Relaxed structures: Pm-3m Ca3BiN(110) on I-42d CuInSe2(110)

3 cells of Ca3BiN(110) on 2 of CuInSe2(110), with [1-11] along [1-10]; the film is strained by −2.8% and −3.1% in the plane and +1.4% along its normal. The learned potential PET-MAD placed the film on the substrate, for up to three pairs of terminations. DFT then relaxed up to 6 Å on each side of the interface, with the rest of the substrate held and the rest of the film rigid, and the same atoms of each slab alone.

The interface (21 Bi, 63 Ca, 22 Cu, 22 In, 21 N and 44 Se atoms), relaxed in r2SCAN+rVV10:
193
Lattice="4.7131 6.689 0 -9.4933 6.689 0 0 0 60.48" pbc="T T F"
Se -6.941 7.616 7.117
Se 0.162 7.616 7.117
Se -2.388 4.078 7.284
Se -4.778 10.767 7.284
In -9.012 6.515 7.989
In -1.908 6.515 7.989
Cu -6.826 9.763 8.005
Cu 0.277 9.763 8.005
Cu -6.184 6.815 9.226
Cu 0.919 6.815 9.226
Se -5.91 4.343 9.33
Se 1.193 4.343 9.33
In -1.187 3.265 9.431
In -3.577 9.954 9.431
Se -3.761 7.378 9.562
Se 3.342 7.378 9.562
Se -7.209 7.451 11.33
Se -0.106 7.451 11.33
Cu -2.399 6.683 11.437
Cu 4.705 6.683 11.437
In -4.744 3.377 11.453
In 2.359 3.377 11.453
Se -2.302 4.273 11.588
Se -4.692 10.962 11.588
Se -1.115 0.937 13.378
Se -3.506 7.626 13.378
Cu -1.195 3.345 13.502
In -5.942 6.689 13.502
In 1.161 6.689 13.502
Cu -3.585 10.034 13.502
Se 1.099 4.08 13.625
Se -1.291 10.769 13.625
Se -2.453 4.08 15.424
Se -4.843 10.769 15.424
In 0 0 15.547
Cu -4.747 3.344 15.547
Cu 2.357 3.344 15.547
In -2.39 6.689 15.547
Se -7.057 7.626 15.671
Se 0.046 7.626 15.671
Se -5.862 4.282 17.469
Se 1.241 4.282 17.469
In -1.195 3.345 17.593
Cu -5.942 6.689 17.593
Cu 1.161 6.689 17.593
In -3.585 10.034 17.593
Se -3.648 7.424 17.716
Se 3.455 7.424 17.716
Se -7.199 7.424 19.515
Se -0.096 7.424 19.515
Cu 0 0 19.639
In -4.747 3.344 19.639
In 2.357 3.344 19.639
Cu -2.39 6.689 19.639
Se -2.31 4.282 19.762
Se -4.701 10.971 19.762
Se -1.115 0.937 21.561
Se -3.506 7.626 21.561
Cu -1.195 3.345 21.684
In -5.942 6.689 21.684
In 1.161 6.689 21.684
Cu -3.585 10.034 21.684
Se 1.099 4.08 21.808
Se -1.291 10.769 21.808
Se -2.445 4.045 23.605
Se -4.848 10.76 23.592
Cu 2.352 3.368 23.731
In -2.355 6.648 23.712
In 4.671 6.664 23.73
Cu -4.773 3.415 23.805
Se -7.132 7.668 23.8
Se 0.059 7.664 23.855
In -3.28 10.031 25.569
Se 1.233 4.246 25.655
Cu -6.165 6.611 25.698
Se -3.819 7.467 25.722
In -1.204 3.335 25.797
Se -5.668 4.304 25.849
Cu 1.155 6.624 25.786
Se 3.466 7.388 25.973
Cu -8.784 6.444 26.969
Cu -2.249 6.524 27.185
Se -0.263 7.742 27.424
Se -6.926 7.564 27.798
Se -4.389 10.86 27.774
Se -2.526 4.268 27.867
In 2.362 3.543 28.037
Ca -5.114 5.491 28.777
Ca -0.213 5.38 29.23
Ca 4.006 5.994 29.633
In -0.54 8.688 29.801
Ca -3.165 10.571 30.567
N -5.307 3.962 30.692
Ca -2.728 3.873 30.771
Bi -2.95 7.282 30.976
Ca 1.851 3.835 31.155
N -0.487 4.11 31.188
Bi -7.641 7.244 31.195
N -5.345 10.917 31.21
Bi 1.733 7.341 31.268
Ca -5.307 5.642 32.65
Ca -0.551 2.326 32.73
Ca -5.241 9.014 32.691
Ca -0.589 5.687 32.809
Ca -0.61 9.038 32.891
Ca -5.259 12.327 32.957
Bi -2.942 4.018 34.544
N -5.284 7.34 34.508
Ca -2.948 7.336 34.53
N -0.531 0.696 34.596
Bi 1.819 4.015 34.612
Ca -7.632 7.388 34.557
N -0.578 7.4 34.584
Ca 1.799 7.371 34.566
Bi -2.918 10.701 34.576
Ca -0.543 2.353 36.294
Ca -5.289 5.698 36.294
Ca -0.554 5.698 36.294
Ca -5.3 9.042 36.294
Ca -0.565 9.042 36.294
Ca -5.312 12.387 36.294
N -5.284 4.026 38.042
Ca -2.916 4.026 38.042
N -0.548 4.026 38.042
Ca 1.819 4.026 38.042
Bi -7.663 7.37 38.042
Bi -2.927 7.37 38.042
Bi 1.808 7.37 38.042
N -5.306 10.715 38.042
Ca -2.938 10.715 38.042
Ca -0.543 2.353 39.79
Ca -5.289 5.698 39.79
Ca -0.554 5.698 39.79
Ca -5.3 9.042 39.79
Ca -0.565 9.042 39.79
Ca -5.312 12.387 39.79
N -0.537 0.681 41.538
Bi -2.916 4.026 41.538
Bi 1.819 4.026 41.538
Ca -7.663 7.37 41.538
N -5.295 7.37 41.538
Ca -2.927 7.37 41.538
N -0.559 7.37 41.538
Ca 1.808 7.37 41.538
Bi -2.938 10.715 41.538
Ca -0.543 2.353 43.286
Ca -5.289 5.698 43.286
Ca -0.554 5.698 43.286
Ca -5.3 9.042 43.286
Ca -0.565 9.042 43.286
Ca -5.312 12.387 43.286
N -5.284 4.026 45.034
Ca -2.916 4.026 45.034
N -0.548 4.026 45.034
Ca 1.819 4.026 45.034
Bi -7.663 7.37 45.034
Bi -2.927 7.37 45.034
Bi 1.808 7.37 45.034
N -5.306 10.715 45.034
Ca -2.938 10.715 45.034
Ca -0.543 2.353 46.782
Ca -5.289 5.698 46.782
Ca -0.554 5.698 46.782
Ca -5.3 9.042 46.782
Ca -0.565 9.042 46.782
Ca -5.312 12.387 46.782
N -0.536 0.684 48.493
Bi -2.915 3.984 48.496
Bi 1.82 3.984 48.496
Ca -7.661 7.378 48.516
N -5.294 7.373 48.493
Ca -2.926 7.378 48.516
N -0.558 7.373 48.493
Ca 1.81 7.378 48.516
Bi -2.938 10.673 48.496
Ca -5.288 5.622 50.142
Ca -0.552 5.622 50.142
Ca -5.31 12.311 50.142
Ca -0.542 2.286 50.381
Ca -5.3 8.975 50.381
Ca -0.564 8.975 50.381
Bi -7.658 7.295 51.942
Bi -2.923 7.295 51.942
Bi 1.813 7.295 51.942
N -5.285 4.174 51.996
N -0.549 4.174 51.996
N -5.307 10.863 51.996
Ca -2.914 3.836 52.087
Ca 1.822 3.836 52.087
Ca -2.936 10.525 52.087
Ca -5.286 5.889 53.365
Ca -0.551 5.889 53.365
Ca -5.309 12.578 53.365

The strained slab of Pm-3m Ca3BiN(110) alone (21 Bi, 63 Ca and 21 N atoms), relaxed in r2SCAN+rVV10:
105
Lattice="4.7131 6.689 0 -9.4933 6.689 0 0 0 38.4" pbc="T T F"
Ca -5.296 5.934 7.377
Ca -0.56 5.934 7.377
Ca 4.175 5.934 7.377
Ca -2.924 3.86 8.661
Ca 1.812 3.86 8.661
N -5.292 4.203 8.732
N -0.557 4.203 8.732
Ca -2.946 10.55 8.661
N -5.314 10.892 8.732
Bi -7.667 7.31 8.788
Bi -2.931 7.31 8.788
Bi 1.804 7.31 8.788
Ca -0.549 2.291 10.355
Ca -5.307 8.98 10.355
Ca -0.571 8.98 10.355
Ca -5.297 5.632 10.589
Ca -0.562 5.632 10.589
Ca -5.319 12.321 10.589
N -0.544 0.694 12.218
Bi -2.924 3.993 12.21
Bi 1.811 3.993 12.21
Ca -7.67 7.385 12.226
N -5.302 7.383 12.218
Ca -2.934 7.385 12.226
N -0.567 7.383 12.218
Ca 1.801 7.385 12.226
Bi -2.947 10.682 12.21
Ca -0.55 2.361 13.957
Ca -5.297 5.705 13.957
Ca -0.561 5.705 13.957
Ca -5.308 9.05 13.957
Ca -0.572 9.05 13.957
Ca -5.319 12.395 13.957
N -5.291 4.033 15.704
Ca -2.923 4.033 15.704
N -0.556 4.033 15.704
Ca 1.812 4.033 15.704
Bi -7.67 7.378 15.704
Bi -2.935 7.378 15.704
Bi 1.801 7.378 15.704
N -5.314 10.722 15.704
Ca -2.946 10.722 15.704
Ca -0.55 2.361 17.452
Ca -5.297 5.705 17.452
Ca -0.561 5.705 17.452
Ca -5.308 9.05 17.452
Ca -0.572 9.05 17.452
Ca -5.319 12.395 17.452
N -0.544 0.689 19.2
Bi -2.923 4.033 19.2
Bi 1.812 4.033 19.2
Ca -7.67 7.378 19.2
N -5.302 7.378 19.2
Ca -2.935 7.378 19.2
N -0.567 7.378 19.2
Ca 1.801 7.378 19.2
Bi -2.946 10.722 19.2
Ca -0.55 2.361 20.948
Ca -5.297 5.705 20.948
Ca -0.561 5.705 20.948
Ca -5.308 9.05 20.948
Ca -0.572 9.05 20.948
Ca -5.319 12.395 20.948
N -5.291 4.033 22.696
Ca -2.923 4.033 22.696
N -0.556 4.033 22.696
Ca 1.812 4.033 22.696
Bi -7.67 7.378 22.696
Bi -2.935 7.378 22.696
Bi 1.801 7.378 22.696
N -5.314 10.722 22.696
Ca -2.946 10.722 22.696
Ca -0.55 2.361 24.444
Ca -5.297 5.705 24.444
Ca -0.561 5.705 24.444
Ca -5.308 9.05 24.444
Ca -0.572 9.05 24.444
Ca -5.319 12.395 24.444
N -0.543 0.692 26.155
Bi -2.923 3.992 26.158
Bi 1.813 3.992 26.158
Ca -7.669 7.385 26.178
N -5.301 7.381 26.155
Ca -2.933 7.386 26.178
N -0.566 7.381 26.155
Ca 1.802 7.386 26.178
Bi -2.945 10.681 26.158
Ca -5.295 5.629 27.804
Ca -0.56 5.629 27.804
Ca -5.318 12.318 27.804
Ca -0.549 2.293 28.043
Ca -5.307 8.983 28.043
Ca -0.572 8.983 28.043
Bi -7.666 7.302 29.604
Bi -2.93 7.302 29.604
Bi 1.805 7.302 29.604
Ca -2.921 3.844 29.749
Ca 1.814 3.844 29.749
N -5.292 4.182 29.658
N -0.557 4.182 29.658
Ca -2.944 10.533 29.749
N -5.315 10.871 29.658
Ca -5.294 5.896 31.027
Ca -0.558 5.896 31.027
Ca -5.316 12.585 31.027
